Relaxed structures: In0.25Ga0.75As0.6875Sb0.3125/In0.0625Al0.5625Ga0.375As0.4375Sb0.5625 on InP(001)

Each layer is strained to the substrate's lattice, and an alloy is one quasirandom cell.

A superlattice of the two layers (Al13As28Ga28In7Sb20), relaxed in r2SCAN:
96
Lattice="8.3226 0 0 0 8.3226 0 0 0 35.8066" pbc="T T T"
In 8.301 0.031 0.799
Ga 8.205 4.146 0.762
Ga 4.165 0.049 0.922
Ga 4.282 4.122 0.874
As 2.147 0.021 2.307
Sb 2.068 4.149 2.255
As 6.255 4.137 2.324
As 6.158 0.027 2.363
Ga 6.207 6.243 3.716
Ga 2.098 6.336 3.709
Ga 2.103 1.995 3.755
Ga 6.209 2.082 3.752
As 0.007 2.039 5.045
As 0.016 6.28 5.026
As 4.122 6.259 5.142
As 4.14 2.058 5.186
Ga 4.067 4.172 6.51
In 0.127 4.157 6.557
Ga 4.144 8.302 6.604
In 0.023 8.321 6.666
As 2.228 4.138 8.142
Sb 6.138 4.227 8.06
As 6.123 8.259 8.053
As 2.21 0.014 8.164
Ga 2.155 6.228 9.504
Ga 6.176 6.352 9.548
Ga 2.242 2.083 9.606
In 6.105 1.978 9.658
Sb 0.001 6.214 11.015
Sb 0.101 2.119 11.126
Sb 4.161 6.277 11.188
As 4.075 2.031 11.286
Ga 4.225 4.085 12.637
Ga 8.231 4.194 12.673
Ga 4.119 0.057 12.788
In 0.031 8.292 12.84
As 6.214 4.15 14.108
As 6.128 0.003 14.247
Sb 2.086 4.174 14.153
As 2.188 8.321 14.318
Ga 6.215 2.116 15.563
Ga 6.186 6.199 15.576
Ga 2.101 2.034 15.676
Ga 2.135 6.295 15.692
As 8.287 2.084 16.943
As 4.191 2.102 17.029
As 8.302 6.224 16.951
As 4.182 6.216 17.084
Al 8.272 0.002 18.274
Ga 0.034 4.142 18.345
Ga 4.218 0.018 18.402
Ga 4.112 4.134 18.472
Sb 2.042 0.095 19.84
As 2.025 4.063 19.802
Sb 6.297 0.005 20.001
Sb 6.289 4.158 19.976
Al 1.976 2.207 21.424
In 1.991 6.134 21.393
Al 6.364 2.092 21.601
Al 6.375 6.235 21.586
As 0.063 2.124 23.012
Sb 4.116 2.122 23.012
Sb 4.2 6.219 23.048
As 8.305 6.217 23.085
Al 0.095 0.017 24.38
Al 0.013 4.16 24.478
Al 4.03 0.002 24.576
Ga 4.158 4.175 24.643
As 2.041 4.175 25.94
As 6.294 4.185 25.932
As 2.006 8.304 25.95
Sb 6.281 8.314 25.96
Ga 2.053 2.087 27.3
Al 6.252 2.217 27.371
Ga 1.989 6.225 27.377
Al 6.352 6.119 27.47
Sb 0.018 2.108 28.915
Sb 4.127 2.113 28.912
As 0.038 6.173 28.909
Sb 4.125 6.209 28.938
Al 0.002 8.196 30.308
Ga 4.161 0.009 30.471
Ga 0.085 4.226 30.455
Ga 4.03 4.15 30.56
Sb 2.022 0.07 31.969
As 2.023 4.103 31.978
Sb 6.253 4.184 31.99
Sb 6.303 8.299 31.985
Al 1.954 2.201 33.54
Al 6.36 2.083 33.568
In 2.009 6.154 33.598
Al 6.328 6.243 33.623
As 8.31 2.185 35.044
Sb 4.165 2.082 35.054
As 8.221 6.154 35.146
Sb 4.252 6.254 35.213
